Relaxed structures from a DFT study of F on O's site in amorphous In-Ga-Zn oxide (In:Ga:Zn = 1:2:1)

They can include metastable forms and reference structures, such as a clean host or a free molecule. Learned potentials proposed many of the starting structures, and made any amorphous part.

A periodic cell (FGa36In18O98Zn18, charge +1), relaxed in r2SCAN:
171
Lattice="12.8074 0 0 0 12.8074 0 0 0 12.8074" pbc="T T T"
O 2.603 11.705 0.001
Ga 12.584 8.332 0.109
O 10.141 0.226 0.175
O 8.547 2.694 0.307
Ga 1.625 5.51 0.328
O 4.14 8.523 0.25
Zn 5.928 9.556 0.42
O 11.483 9.831 0.47
Ga 8.358 12.317 0.548
O 5.605 11.485 0.641
O 6.988 6.549 0.722
O 8.553 10.468 0.727
O 2.595 1.833 0.765
In 4.757 6.418 0.849
O 0.346 12.524 0.785
Ga 11.278 5.463 0.855
O 5.59 1.714 1.188
O 11.452 7.282 1.221
O 1.129 9.161 1.353
Zn 11.695 0.907 1.512
O 0.173 5.013 1.479
Ga 1.976 0.341 1.627
In 4.075 3.096 1.611
O 2.734 6.309 1.636
O 9.752 4.996 1.804
Ga 9.218 3.213 1.929
O 5.272 4.744 2.046
In 12.507 10.707 2.023
Zn 8.265 6.295 2.057
O 7.852 0.092 2.183
O 6.563 8.994 2.163
Ga 8.275 9.553 2.346
O 10.799 2.392 2.431
In 5.679 12.645 2.437
O 3.442 12.573 2.618
In 2.403 8.029 2.694
O 9.124 7.932 2.756
O 0.744 1.16 2.938
Ga 10.946 7.803 2.906
O 11.227 12.284 2.864
O 8.008 2.941 3.246
Zn 0.455 5.56 3.33
O 3.355 9.718 3.371
Zn 9.353 12.523 3.367
O 3.224 2.839 3.515
O 11.596 9.397 3.501
O 4.589 7.129 3.568
O 0.959 11.409 3.642
Ga 5.58 5.486 3.664
O 8.998 10.566 3.763
Ga 1.471 2.53 3.945
O 7.423 5.759 3.859
In 5.309 9.097 3.86
Ga 2.777 11.391 3.889
O 6.181 11.046 4.005
Ga 11.384 2.946 4.101
O 0.2 3.825 4.136
O 11.704 6.599 4.098
O 5.761 1.052 4.222
Ga 12.528 12.72 4.169
O 1.665 6.811 4.381
Ga 7.443 1.689 4.504
Zn 8.316 4.218 4.69
O 8.851 0.609 5.026
O 11.795 1.404 5.043
O 10.228 4.131 4.981
Ga 10.704 10.06 4.977
O 4.705 4.845 5.133
Zn 3.418 6.287 5.079
In 4.02 1.747 5.194
Zn 7.939 7.024 5.211
O 6.952 8.652 5.235
Ga 7.743 10.399 5.171
O 3.59 12.307 5.329
Ga 10.868 5.749 5.529
O 1.873 1.828 5.601
O 11.655 11.564 5.6
Zn 5.268 11.508 5.708
O 7.178 3.071 5.821
O 1.488 9.405 5.951
O 9.613 6.951 6.111
In 0.444 7.555 6.059
O 4.56 9.569 6.089
O 9.277 9.85 6.167
O 11.666 8.959 6.371
In 10.482 0.612 6.512
O 6.957 11.36 6.539
O 12.278 5.753 6.689
O 3.871 7.155 6.819
Ga 0.121 10.516 6.761
O 1.218 12.023 6.772
O 6.843 6.194 6.876
Ga 0.951 1.029 6.981
O 4.514 2.557 7.029
In 5.659 4.35 6.954
Ga 2.97 8.868 6.955
In 5.93 8.152 7.098
Ga 9.833 8.461 7.25
Zn 3.054 11.796 7.153
O 9.632 2.299 7.601
Zn 7.687 2.403 7.557
O 12.136 1.064 7.792
O 1.86 4.768 7.902
O 1.607 7.57 7.972
Ga 7.788 11.994 7.983
O 9.589 12.198 7.99
Zn 3.031 3.25 8.131
Ga 0.094 4.965 8.224
O 7.99 8.091 8.243
Ga 3.035 6.214 8.277
O 3.051 10.15 8.306
O 4.619 12.259 8.27
O 1.988 1.596 8.389
Ga 7.965 6.096 8.422
O 7.285 4.106 8.495
O 4.462 4.972 8.597
Zn 10.113 3.776 8.709
O 9.772 5.68 8.685
O 0.096 10.208 8.666
O 7.392 0.876 8.755
O 5.284 8.798 8.941
O 10.38 8.723 8.982
Zn 9.419 1.04 9.135
Ga 4.98 10.632 9.13
O 12.055 3.565 9.288
O 6.991 11.063 9.433
In 3.533 0.796 9.531
Zn 12.573 1.516 9.577
Ga 1.732 10.491 9.554
O 12.482 6.042 9.679
Ga 11.544 9.913 9.945
In 8.092 9.325 10.017
O 3.082 6.667 10.109
O 3.441 2.875 10.2
In 1.118 7.468 10.25
O 2.124 12.141 10.173
Ga 7.563 4.016 10.349
O 7.638 5.886 10.338
In 10.523 6.935 10.271
Zn 6.598 0.093 10.371
O 9.121 3.053 10.393
O 10.66 0.915 10.551
In 4.432 4.662 10.747
O 9.886 10.638 10.789
Ga 12.16 4.482 10.941
In 4.425 8.25 10.865
O 2.023 9.262 10.893
O 4.502 10.471 10.905
O 12.017 8.426 11.012
O 4.862 0.475 11.111
O 12.407 11.384 11.052
O 0.678 1.329 11.241
O 6.237 3.369 11.421
O 9.05 7.926 11.46
O 6.591 8.746 11.482
Ga 10.803 12.122 11.488
O 5.277 6.367 11.587
O 0.971 4.406 11.687
Ga 1.061 12.375 11.74
Ga 9.759 2.018 11.844
In 2.104 2.716 11.798
O 10.916 5.472 11.836
Ga 7.233 6.996 11.79
O 7.647 0.539 11.95
Ga 4.355 11.851 12.149
F 11.325 2.933 12.325
O 1.004 7.059 12.328
Zn 9.815 9.391 12.496
Ga 6.773 2.094 12.692
O 3.351 4.413 12.72
Zn 2.517 9.661 12.801

A periodic cell (FGa36In18O98Zn18, charge +1), relaxed in HSE06:
171
Lattice="12.8074 0 0 0 12.8074 0 0 0 12.8074" pbc="T T T"
Ga 12.588 8.321 0.1
O 10.117 0.189 0.167
O 4.144 8.509 0.22
O 8.527 2.66 0.324
Ga 1.637 5.523 0.326
Zn 5.91 9.552 0.431
O 11.494 9.813 0.475
Ga 8.347 12.303 0.548
O 5.575 11.479 0.649
O 6.979 6.537 0.717
O 8.541 10.455 0.72
O 2.59 1.846 0.786
Ga 11.291 5.432 0.827
In 4.754 6.399 0.826
O 0.347 12.529 0.791
O 5.576 1.717 1.192
O 11.449 7.258 1.185
O 1.131 9.145 1.353
Zn 11.672 0.921 1.491
O 0.188 5.024 1.47
Ga 1.969 0.348 1.635
In 4.076 3.095 1.63
O 2.747 6.344 1.612
O 9.751 4.976 1.758
Ga 9.217 3.199 1.931
In 12.507 10.707 2.014
O 5.244 4.759 2.064
Zn 8.267 6.286 2.052
O 7.835 0.067 2.182
O 6.556 8.994 2.171
Ga 8.266 9.553 2.341
In 5.671 12.644 2.436
O 10.764 2.362 2.487
O 3.436 12.559 2.608
O 9.129 7.937 2.705
In 2.4 8.033 2.698
Ga 10.944 7.805 2.86
O 11.227 12.281 2.852
O 0.75 1.155 2.951
O 7.995 2.943 3.243
Zn 0.44 5.551 3.335
O 3.353 9.707 3.385
Zn 9.346 12.522 3.372
O 3.227 2.826 3.526
O 11.579 9.395 3.479
O 4.589 7.139 3.594
O 0.957 11.407 3.628
Ga 5.581 5.502 3.671
O 8.984 10.559 3.762
O 7.425 5.764 3.869
In 5.309 9.097 3.86
Ga 2.775 11.386 3.882
Ga 1.474 2.519 3.958
O 6.173 11.033 4.003
Ga 11.383 2.936 4.124
O 0.2 3.81 4.13
O 11.679 6.595 4.056
O 5.76 1.046 4.223
Ga 12.52 12.716 4.153
O 1.661 6.825 4.375
Ga 7.438 1.693 4.505
Zn 8.318 4.207 4.686
O 8.866 0.638 5.022
O 10.234 4.14 4.984
Ga 10.71 10.053 4.967
O 11.808 1.393 5.055
O 4.723 4.87 5.149
Zn 3.425 6.307 5.091
In 4.024 1.74 5.197
Zn 7.918 7.015 5.246
Ga 7.742 10.389 5.173
O 6.937 8.651 5.253
O 3.59 12.3 5.322
Ga 10.869 5.767 5.502
O 1.882 1.825 5.61
O 11.658 11.555 5.59
Zn 5.274 11.497 5.703
O 7.181 3.07 5.827
O 1.495 9.42 5.962
O 9.611 6.943 6.119
In 0.459 7.578 6.051
O 4.555 9.575 6.118
O 9.284 9.829 6.151
O 11.675 8.954 6.351
In 10.489 0.627 6.517
O 6.979 11.387 6.52
O 12.291 5.776 6.647
O 3.88 7.162 6.838
Ga 0.117 10.525 6.754
O 1.214 12.028 6.794
O 6.833 6.201 6.909
Ga 0.956 1.032 6.987
O 4.514 2.578 7.01
In 5.659 4.355 6.964
Ga 2.964 8.869 6.977
In 5.921 8.156 7.107
Zn 3.053 11.775 7.14
Ga 9.844 8.456 7.243
O 9.647 2.307 7.62
Zn 7.707 2.414 7.563
O 12.142 1.082 7.794
O 1.883 4.788 7.889
O 1.609 7.575 7.948
Ga 7.791 11.997 7.981
O 9.589 12.211 7.973
Zn 3.041 3.255 8.138
Ga 0.12 5.001 8.171
Ga 3.054 6.223 8.289
O 7.994 8.089 8.26
O 3.036 10.147 8.328
O 4.602 12.254 8.278
O 2 1.605 8.387
Ga 7.967 6.102 8.442
O 7.288 4.108 8.506
O 4.46 4.959 8.627
Zn 10.134 3.779 8.742
O 9.772 5.686 8.71
O 0.074 10.224 8.658
O 7.404 0.872 8.758
O 5.294 8.81 8.94
O 10.397 8.71 8.966
Zn 9.429 1.036 9.136
Ga 4.957 10.631 9.135
O 12.095 3.614 9.26
O 6.995 11.056 9.422
In 3.517 0.786 9.535
Ga 1.701 10.521 9.549
Zn 12.588 1.538 9.578
O 12.52 6.091 9.63
Ga 11.537 9.909 9.942
In 8.074 9.318 10.015
O 3.089 6.749 10.087
O 3.44 2.857 10.223
In 1.133 7.519 10.234
O 2.105 12.159 10.172
In 10.519 6.948 10.269
Zn 6.593 0.086 10.364
O 9.144 3.068 10.423
Ga 7.582 4.011 10.355
O 7.636 5.877 10.35
O 10.654 0.931 10.566
In 4.472 4.608 10.765
O 9.883 10.632 10.774
Ga 12.263 4.599 10.858
In 4.468 8.236 10.861
O 1.93 9.318 10.909
O 4.488 10.452 10.907
O 11.997 8.418 11.008
O 4.848 0.448 11.094
O 12.393 11.395 11.05
O 0.687 1.338 11.246
O 6.253 3.35 11.414
O 9.047 7.927 11.447
O 6.594 8.728 11.479
Ga 10.787 12.123 11.473
O 5.271 6.337 11.578
O 1.001 4.399 11.694
Ga 1.049 12.378 11.747
In 2.111 2.706 11.818
O 10.956 5.432 11.797
Ga 7.24 6.987 11.794
Ga 9.771 2.026 11.871
O 7.61 0.515 11.963
Ga 4.342 11.841 12.147
O 0.994 7.045 12.296
Zn 9.82 9.4 12.488
F 11.283 2.826 12.561
Ga 6.767 2.074 12.7
O 3.367 4.406 12.729
Zn 2.515 9.656 12.788
O 2.593 11.708 12.797

A periodic cell (FGa36In18O98Zn18, charge -1), relaxed in r2SCAN:
171
Lattice="12.8074 0 0 0 12.8074 0 0 0 12.8074" pbc="T T T"
Ga 12.669 8.282 0.111
Zn 2.679 9.764 0.078
O 10.004 0.173 0.184
O 3.102 11.662 0.237
In 0.425 2.451 0.329
O 8.4 2.817 0.275
Ga 1.665 5.426 0.31
O 4.226 8.511 0.255
Zn 6.027 9.512 0.378
O 11.528 9.751 0.484
O 6.026 11.578 0.475
Ga 7.983 12.223 0.459
O 2.494 1.77 0.614
O 6.954 6.541 0.706
O 8.589 10.429 0.7
Ga 11.293 5.455 0.849
In 4.684 6.341 0.806
O 0.633 12.194 0.798
O 5.482 1.653 1.093
O 11.561 7.239 1.261
O 1.209 9.122 1.312
Ga 2.263 0.159 1.526
Zn 11.543 0.917 1.462
In 3.974 3.077 1.48
O 0.171 4.884 1.475
O 2.64 6.327 1.704
O 9.751 5.007 1.775
Ga 9.117 3.243 1.893
O 5.224 4.702 2.042
Zn 8.255 6.317 2.013
In 12.569 10.634 2.052
O 7.839 0.086 2.164
O 6.594 9.049 2.167
Ga 8.321 9.577 2.337
In 5.717 12.637 2.496
O 10.559 2.308 2.568
O 9.154 7.938 2.709
In 2.416 8.045 2.76
O 11.31 12.284 2.811
O 3.574 12.551 2.772
Ga 10.966 7.768 2.913
O 0.978 0.968 3.05
O 7.862 3.058 3.178
Zn 0.486 5.513 3.331
Zn 9.406 12.585 3.276
O 3.21 2.823 3.458
O 11.602 9.362 3.519
O 3.356 9.726 3.482
Ga 5.568 5.481 3.626
O 4.594 7.151 3.572
O 9.035 10.607 3.747
O 0.982 11.258 3.736
O 7.409 5.824 3.812
In 5.334 9.115 3.869
Ga 1.48 2.462 3.99
O 6.142 11.059 4.021
Ga 11.332 2.891 4.132
O 0.17 3.744 4.062
O 11.698 6.52 4.055
Ga 2.791 11.414 4.053
O 5.815 1.097 4.212
Ga 12.611 12.68 4.156
Ga 7.487 1.751 4.449
O 1.64 6.8 4.424
Zn 8.338 4.29 4.614
O 8.987 0.776 4.915
O 10.222 4.121 5.021
Ga 10.731 10.06 4.993
O 11.883 1.377 5.062
In 4.059 1.759 5.14
O 4.694 4.864 5.107
Zn 3.419 6.308 5.078
Ga 7.757 10.445 5.128
Zn 7.974 7.055 5.177
O 6.99 8.686 5.234
Ga 10.914 5.729 5.534
O 3.613 12.378 5.464
O 11.65 11.566 5.606
O 1.92 2.011 5.74
O 7.204 3.156 5.741
Zn 5.295 11.559 5.871
O 1.552 9.399 6.014
O 9.66 6.956 6.073
In 0.519 7.559 6.154
O 4.688 9.621 6.16
O 9.291 9.831 6.16
O 7.139 11.661 6.33
O 11.723 8.968 6.387
In 10.518 0.614 6.519
O 12.318 5.743 6.703
O 1.24 12.055 6.667
O 6.902 6.195 6.798
O 3.833 7.232 6.778
Ga 0.189 10.545 6.769
In 5.672 4.384 6.912
Ga 0.98 1.043 7.018
O 4.637 2.541 6.972
Ga 3.086 9.016 6.981
In 5.964 8.099 7.107
Ga 9.859 8.44 7.231
Zn 7.771 2.463 7.406
Zn 3.079 12.248 7.462
O 9.687 2.316 7.594
O 12.182 1.082 7.834
O 1.94 4.689 7.816
Zn 3.096 3.067 8.032
Ga 7.79 11.974 7.963
O 9.582 12.269 8.019
O 1.617 7.543 8.052
O 4.929 12.171 8.146
Ga 0.181 4.897 8.199
Ga 3.074 6.196 8.242
O 8.022 8.023 8.236
O 2.333 1.172 8.328
O 3.074 10.333 8.31
O 7.315 4.125 8.418
Ga 7.994 6.056 8.395
O 4.6 5.143 8.543
O 7.288 0.935 8.556
O 9.813 5.669 8.674
O 0.163 10.234 8.706
Zn 10.112 3.768 8.77
O 5.133 8.706 8.898
O 10.442 8.67 8.955
Zn 9.216 1.11 9.146
Ga 5.113 10.579 9.083
O 7.067 10.803 9.169
O 12.069 3.543 9.279
Zn 5.612 0.72 9.392
Ga 1.814 10.461 9.617
Zn 12.214 1.497 9.674
O 12.571 5.969 9.674
Ga 11.553 9.889 9.925
O 3.304 3.117 9.973
In 8.153 9.252 10.01
O 3.066 6.588 10.116
In 1.154 7.463 10.232
O 8.962 2.944 10.316
Ga 7.452 3.987 10.286
O 7.665 5.841 10.317
In 10.571 6.899 10.266
O 10.495 0.831 10.528
In 2.674 1.286 10.477
O 2.078 12.014 10.513
In 4.258 4.72 10.732
O 9.805 10.511 10.768
Ga 12.265 4.487 10.927
In 4.419 8.243 10.866
O 2.159 9.207 10.937
O 4.649 10.509 10.863
O 4.658 0.657 11.015
O 12.088 8.416 10.988
O 12.176 11.384 11.027
O 0.63 1.272 11.19
O 6.103 3.36 11.328
O 6.631 8.705 11.436
O 5.286 6.37 11.537
O 9.092 7.847 11.47
Ga 10.538 12.053 11.488
Ga 9.444 1.851 11.843
O 11.013 5.497 11.826
Ga 7.203 6.933 11.759
Ga 0.776 12.272 11.778
O 7.693 0.664 11.857
O 0.929 4.087 11.877
F 11.074 2.945 11.997
Ga 4.627 11.927 12.045
O 0.975 6.922 12.278
Zn 9.849 9.308 12.524
Ga 6.657 2.085 12.588
O 3.417 4.618 12.777

A periodic cell (FGa36In18O98Zn18, charge -1), relaxed in HSE06:
171
Lattice="12.8074 0 0 0 12.8074 0 0 0 12.8074" pbc="T T T"
Ga 12.673 8.284 0.119
Zn 2.685 9.756 0.075
O 9.986 0.17 0.158
O 4.238 8.507 0.231
O 3.121 11.652 0.233
In 0.443 2.422 0.309
O 8.402 2.813 0.277
Ga 1.658 5.436 0.333
Zn 6.024 9.514 0.368
O 11.54 9.754 0.484
O 6.027 11.586 0.471
Ga 7.978 12.229 0.456
O 2.502 1.774 0.64
O 6.943 6.536 0.7
O 8.586 10.435 0.69
In 4.676 6.338 0.795
O 0.664 12.169 0.784
Ga 11.296 5.469 0.856
O 5.484 1.674 1.098
O 11.552 7.253 1.257
O 1.212 9.121 1.322
Ga 2.276 0.148 1.511
Zn 11.529 0.94 1.454
In 3.976 3.08 1.495
O 0.172 4.928 1.497
O 2.659 6.368 1.693
O 9.745 5.013 1.759
Ga 9.119 3.252 1.887
Zn 8.249 6.327 2.012
In 12.57 10.643 2.044
O 5.2 4.723 2.055
O 7.831 0.078 2.162
O 6.592 9.06 2.161
Ga 8.317 9.589 2.327
In 5.721 12.642 2.496
O 10.555 2.325 2.568
O 9.155 7.953 2.678
In 2.404 8.052 2.776
O 11.312 12.289 2.796
O 3.583 12.532 2.755
Ga 10.959 7.782 2.905
O 0.988 0.956 3.057
O 7.868 3.054 3.172
Zn 9.399 12.578 3.287
Zn 0.468 5.516 3.363
O 3.217 2.812 3.467
O 11.591 9.374 3.509
O 3.356 9.715 3.499
Ga 5.567 5.5 3.631
O 4.6 7.167 3.597
O 9.023 10.605 3.741
O 0.983 11.256 3.729
O 7.41 5.827 3.822
In 5.34 9.121 3.855
Ga 1.486 2.447 3.988
O 11.673 6.528 4.049
O 6.141 11.055 4.013
Ga 2.792 11.415 4.039
Ga 11.336 2.893 4.127
O 0.179 3.731 4.06
Ga 12.608 12.68 4.14
O 5.813 1.095 4.211
Ga 7.482 1.756 4.445
O 1.634 6.818 4.437
Zn 8.342 4.28 4.605
O 8.978 0.782 4.919
O 11.867 1.37 5.045
O 10.232 4.131 5.009
Ga 10.759 10.054 5.005
In 4.058 1.752 5.142
O 4.705 4.895 5.118
Zn 3.427 6.337 5.091
Ga 7.767 10.426 5.125
Zn 7.961 7.049 5.202
O 6.983 8.683 5.236
Ga 10.912 5.737 5.533
O 3.618 12.372 5.453
O 11.668 11.563 5.607
O 1.922 1.986 5.731
O 7.204 3.159 5.737
Zn 5.304 11.549 5.85
O 1.555 9.387 6.04
O 9.651 6.942 6.093
O 9.308 9.805 6.141
In 0.527 7.558 6.189
O 4.701 9.614 6.161
O 7.145 11.625 6.33
O 11.738 8.965 6.386
In 10.528 0.634 6.516
O 12.311 5.748 6.704
O 1.251 12.045 6.694
O 6.885 6.213 6.831
O 3.813 7.247 6.808
Ga 0.198 10.543 6.778
O 4.63 2.559 6.949
In 5.668 4.391 6.912
Ga 0.999 1.032 7.022
Ga 3.104 9.034 6.972
In 5.962 8.108 7.11
Ga 9.861 8.432 7.238
Zn 7.779 2.477 7.404
Zn 3.097 12.234 7.458
O 9.692 2.326 7.595
O 12.197 1.102 7.819
O 1.921 4.684 7.824
Ga 7.798 11.969 7.95
O 9.585 12.281 7.987
Zn 3.117 3.089 8.053
O 1.579 7.504 8.076
O 4.944 12.146 8.144
Ga 0.171 4.914 8.21
Ga 3.053 6.187 8.249
O 8.035 8.033 8.244
O 2.361 1.167 8.317
O 3.083 10.317 8.319
O 7.303 4.132 8.413
Ga 7.992 6.068 8.412
O 7.293 0.926 8.536
O 4.559 5.103 8.535
O 9.8 5.673 8.708
O 0.168 10.233 8.712
Zn 10.102 3.771 8.796
O 5.159 8.705 8.904
O 10.469 8.656 8.949
Zn 9.212 1.108 9.127
Ga 5.138 10.57 9.091
O 7.091 10.805 9.174
O 12.061 3.56 9.288
Zn 5.629 0.695 9.386
Ga 1.819 10.447 9.617
Zn 12.204 1.513 9.666
O 12.569 5.968 9.694
Ga 11.56 9.881 9.926
O 3.283 3.111 10.001
In 8.153 9.246 10.016
O 3.07 6.59 10.115
In 1.157 7.451 10.248
O 8.934 2.937 10.311
Ga 7.433 3.986 10.278
O 7.638 5.837 10.317
In 10.581 6.905 10.277
In 2.68 1.26 10.444
O 10.483 0.832 10.513
O 2.071 11.998 10.514
In 4.231 4.715 10.744
O 9.809 10.504 10.755
Ga 12.26 4.489 10.942
In 4.425 8.235 10.86
O 2.163 9.194 10.929
O 4.665 10.499 10.863
O 4.647 0.634 10.992
O 12.096 8.416 10.992
O 12.164 11.39 11.022
O 0.651 1.266 11.164
O 6.096 3.36 11.329
O 6.636 8.691 11.427
O 5.269 6.358 11.536
O 9.095 7.851 11.456
Ga 10.527 12.056 11.466
Ga 9.429 1.847 11.834
O 11.018 5.506 11.836
Ga 7.19 6.925 11.758
Ga 0.765 12.273 11.767
O 7.679 0.674 11.864
O 0.909 4.092 11.909
F 11.052 2.948 11.967
Ga 4.632 11.921 12.038
O 0.976 6.926 12.286
Zn 9.857 9.317 12.517
Ga 6.659 2.1 12.597
O 3.405 4.619 12.794

A periodic cell (Ga36In18O99Zn18), relaxed in r2SCAN:
171
Lattice="12.8074 0 0 0 12.8074 0 0 0 12.8074" pbc="T T T"
Zn 2.6 9.594 0.022
O 9.921 0.015 0.079
O 11.355 2.425 0.066
In 0.615 2.63 0.051
O 3.475 4.771 0.064
Ga 12.659 8.187 0.11
O 2.63 11.636 0.097
O 8.465 2.529 0.267
Ga 1.684 5.442 0.305
O 4.176 8.354 0.271
Zn 6.024 9.514 0.397
Ga 8.092 12.208 0.39
O 11.465 9.584 0.592
O 8.445 10.359 0.63
Ga 11.303 5.192 0.736
O 7.096 6.453 0.653
O 5.613 11.434 0.671
O 2.396 1.88 0.773
In 4.924 6.344 0.757
O 0.334 12.521 0.799
O 5.486 1.707 1.144
O 0.167 4.479 1.192
O 11.655 6.986 1.176
O 1.176 9.1 1.324
Zn 11.374 0.831 1.397
In 4.009 3.131 1.523
Ga 1.989 0.301 1.708
O 9.749 4.844 1.666
Ga 9.13 3.088 1.887
O 2.045 6.158 2.021
Zn 8.361 6.23 2.006
In 12.544 10.65 2.01
O 7.811 0.022 2.088
O 5.275 4.745 2.058
O 6.588 8.914 2.165
Ga 8.302 9.501 2.303
O 9.243 7.903 2.54
In 5.674 12.638 2.458
O 10.553 2.188 2.649
O 3.451 12.602 2.73
Ga 11.052 7.735 2.763
In 2.414 8.016 2.812
O 11.23 12.228 2.81
O 0.751 1.175 2.957
O 7.877 2.995 3.192
Zn 0.614 5.54 3.219
Zn 9.316 12.511 3.287
O 3.354 9.747 3.442
O 3.209 2.869 3.464
O 4.546 7.156 3.456
O 11.669 9.312 3.483
Ga 5.615 5.547 3.63
O 0.991 11.436 3.607
O 9.029 10.523 3.707
O 7.468 5.816 3.801
O 11.758 6.467 3.902
In 5.335 9.108 3.859
Ga 1.464 2.558 3.957
O 0.159 3.833 4.034
O 6.193 11.042 3.994
Ga 2.79 11.414 4.047
Ga 11.351 2.912 4.128
Ga 12.514 12.736 4.112
O 5.804 1.053 4.208
Ga 7.476 1.711 4.484
Zn 8.355 4.248 4.614
O 1.722 6.881 4.567
O 8.922 0.654 4.954
O 10.243 4.14 5.002
Ga 10.789 10.017 4.952
O 11.865 1.4 5.093
In 4.043 1.753 5.114
O 4.783 4.937 5.119
Zn 3.45 6.297 5.125
Ga 7.795 10.398 5.141
Zn 8.03 7.019 5.201
O 7.019 8.639 5.215
Ga 10.99 5.758 5.416
O 3.645 12.368 5.46
O 1.897 1.951 5.637
O 11.694 11.558 5.563
O 7.266 3.103 5.786
Zn 5.331 11.549 5.763
O 9.752 6.986 6.004
O 1.6 9.465 5.98
O 4.726 9.619 6.088
O 9.351 9.824 6.133
In 0.579 7.609 6.183
O 11.775 8.987 6.369
O 7.102 11.507 6.43
In 10.519 0.579 6.528
O 12.372 5.77 6.613
O 1.326 12.039 6.73
O 6.984 6.174 6.817
O 3.949 7.266 6.795
Ga 0.226 10.571 6.754
O 4.641 2.603 6.881
In 5.753 4.376 6.913
Ga 3.135 9.039 6.932
Ga 1 1.022 6.961
In 6.028 8.118 7.108
Ga 9.931 8.435 7.213
Zn 7.775 2.402 7.485
Zn 3.207 12.298 7.505
O 9.713 2.272 7.622
O 2.035 4.751 7.748
O 12.22 1.039 7.822
Zn 3.182 3.137 8.02
O 1.727 7.608 8.031
Ga 7.804 11.975 8.012
O 9.614 12.228 8.033
Ga 0.264 4.916 8.061
O 2.368 1.274 8.22
Ga 3.173 6.234 8.228
O 8.084 8.021 8.235
O 3.173 10.321 8.287
Ga 8.063 6.02 8.397
O 7.394 4.083 8.471
O 4.672 5.143 8.537
O 4.939 12.293 8.46
O 9.889 5.645 8.608
O 7.401 0.911 8.714
Zn 10.219 3.754 8.708
O 0.18 10.204 8.684
O 10.523 8.62 8.936
O 5.27 8.749 8.926
Zn 9.349 1.071 9.198
O 12.209 3.557 9.18
Ga 5.105 10.608 9.169
O 7.094 10.887 9.32
O 12.641 6.052 9.517
Ga 1.843 10.457 9.531
Zn 12.423 1.476 9.634
Ga 11.623 9.829 9.941
Zn 6.012 0.451 9.96
O 3.387 3.121 9.968
In 8.175 9.264 9.996
O 3.148 6.61 10.104
In 10.586 6.852 10.229
In 1.224 7.487 10.193
In 2.825 1.224 10.289
Ga 7.594 3.943 10.336
O 7.822 5.803 10.328
O 2.085 12.055 10.306
O 9.197 3.002 10.408
O 10.699 0.869 10.543
Ga 12.501 4.62 10.729
In 4.33 4.717 10.715
O 9.915 10.498 10.731
In 4.509 8.202 10.852
O 2.144 9.233 10.888
O 12.104 8.34 11.011
O 4.607 10.44 10.962
O 12.34 11.286 11.147
O 4.588 0.604 11.241
O 0.805 1.272 11.189
O 6.218 3.294 11.334
O 9.143 7.843 11.435
Ga 10.697 12.035 11.423
O 5.414 6.329 11.476
O 6.673 8.685 11.472
O 1.19 4.209 11.599
O 11.073 5.263 11.679
Ga 7.333 6.929 11.727
O 7.336 0.387 11.798
Ga 1.01 12.219 11.835
Ga 9.846 2.012 11.899
Ga 4.375 11.839 12.164
O 1.091 6.945 12.252
Zn 9.824 9.33 12.504
Ga 6.668 1.962 12.585
